Relaxed surfaces of ZnGeSn4Na2 (I-42d)

Miller indices refer to the conventional cell with roughly a = 6.2 Å, c = 21.8 Å. A slab's termination, or an adsorbate's site, needn't be the most stable one. Unless it was free, the lattice is the bulk crystal's, which may come from another functional.

A (102) slab (16 Ge, 32 Na, 64 Sn and 16 Zn atoms), relaxed in r2SCAN with the first 56 atoms held:
128
Lattice="6.214 0 0 0 50.7203 0 0 0 26.1478" pbc="T T F"
Na 4.66 21.185 11.243
Na 4.66 46.545 11.243
Sn 1.027 0.453 11.476
Sn 1.059 19.458 11.503
Sn 1.027 25.813 11.476
Sn 1.059 44.818 11.503
Na 4.114 1.897 11.72
Zn 3.107 5.067 11.72
Ge 3.107 11.407 11.72
Na 5.207 14.577 11.72
Ge 3.107 17.747 11.72
Zn 3.107 24.087 11.72
Na 4.114 27.257 11.72
Zn 3.107 30.427 11.72
Ge 3.107 36.767 11.72
Na 5.207 39.937 11.72
Ge 3.107 43.107 11.72
Zn 3.107 49.447 11.72
Sn 1.059 9.696 11.936
Sn 1.059 35.057 11.936
Sn 1.027 3.341 11.964
Sn 1.027 28.701 11.964
Na 4.66 7.969 12.196
Na 4.66 33.329 12.196
Sn 2.08 15.536 12.827
Sn 2.08 40.896 12.827
Sn 2.048 21.861 12.854
Sn 2.048 47.221 12.854
Sn 5.155 18.451 13.294
Sn 5.187 24.776 13.321
Sn 5.155 43.811 13.294
Sn 5.187 50.136 13.321
Na 1.553 6.982 13.951
Na 1.553 32.343 13.951
Sn 4.166 5.255 14.211
Sn 4.134 11.61 14.184
Sn 4.166 30.615 14.211
Sn 4.134 36.971 14.184
Na 2.1 0.374 14.428
Ge 0 3.544 14.428
Zn 0 9.884 14.428
Na 1.007 13.054 14.428
Zn 0 16.224 14.428
Ge 0 22.565 14.428
Na 2.1 25.735 14.428
Ge 0 28.905 14.428
Zn 0 35.245 14.428
Na 1.007 38.415 14.428
Zn 0 41.585 14.428
Ge 0 47.925 14.428
Sn 4.166 20.854 14.645
Sn 4.166 46.214 14.645
Sn 4.134 14.499 14.672
Sn 4.134 39.859 14.672
Na 1.553 19.127 14.905
Na 1.553 44.487 14.905
Sn 2.486 25.383 7.308
Sn 4.474 21.296 7.89
Sn 4.606 27.323 8.254
Na 0.764 41.125 8.258
Sn 2.411 19.412 8.402
Sn 3.986 14.566 8.491
Sn 3.903 39.87 8.477
Sn 4.111 8.244 8.596
Na 1.083 16.252 8.597
Sn 4.024 33.658 8.576
Na 1.671 28.62 8.738
Na 1.985 10.666 8.824
Na 1.989 36.139 8.797
Na 2.005 4.011 8.901
Ge 0.255 25.496 8.937
Zn 6.039 19.43 9.019
Sn 3.541 42.768 9.009
Ge 6.115 1.458 9.099
Na 1.259 22.455 9.248
Sn 4.212 23.945 9.222
Sn 4.28 17.358 9.301
Ge 5.972 6.552 9.431
Zn 5.938 13.013 9.377
Ge 5.904 32.015 9.408
Zn 5.871 38.352 9.408
Zn 5.836 43.827 9.549
Na 1.506 48.297 9.537
Sn 4.974 49.879 9.761
Sn 5.141 4.165 10.096
Sn 5.154 10.548 10.094
Sn 5.121 29.625 10.127
Sn 5.143 35.89 10.112
Sn 2.044 7.278 10.539
Sn 2.116 13.639 10.541
Sn 2.001 32.632 10.542
Sn 2.083 39.02 10.582
Sn 5.223 1.313 15.607
Sn 5.151 7.673 15.609
Sn 5.19 26.652 15.565
Sn 5.108 33.04 15.606
Sn 2.036 29.782 16.036
Sn 2.014 36.047 16.021
Sn 2.047 4.403 16.054
Sn 2.034 10.787 16.052
Sn 1.867 15.792 16.387
Na 4.613 17.375 16.611
Zn 2.729 21.845 16.598
Ge 2.865 8.399 16.717
Zn 2.764 27.32 16.739
Ge 2.797 33.657 16.74
Zn 2.831 1.938 16.771
Sn 1.173 48.314 16.847
Sn 1.105 41.727 16.926
Na 4.366 43.217 16.9
Ge 3.008 13.493 17.049
Sn 0.434 22.904 17.139
Zn 2.932 46.242 17.128
Na 5.112 10.94 17.247
Ge 3.362 40.175 17.211
Na 5.092 4.285 17.324
Na 5.096 29.533 17.35
Na 4.778 37.052 17.41
Sn 1.004 6.707 17.552
Sn 0.917 32.014 17.572
Na 4.19 49.42 17.551
Sn 0.88 0.385 17.657
Sn 0.796 25.801 17.67
Sn 5.518 46.259 17.746
Na 3.871 24.547 17.889
Sn 1.499 38.349 17.893
Sn 1.367 44.376 18.258
Sn 5.593 40.288 18.84
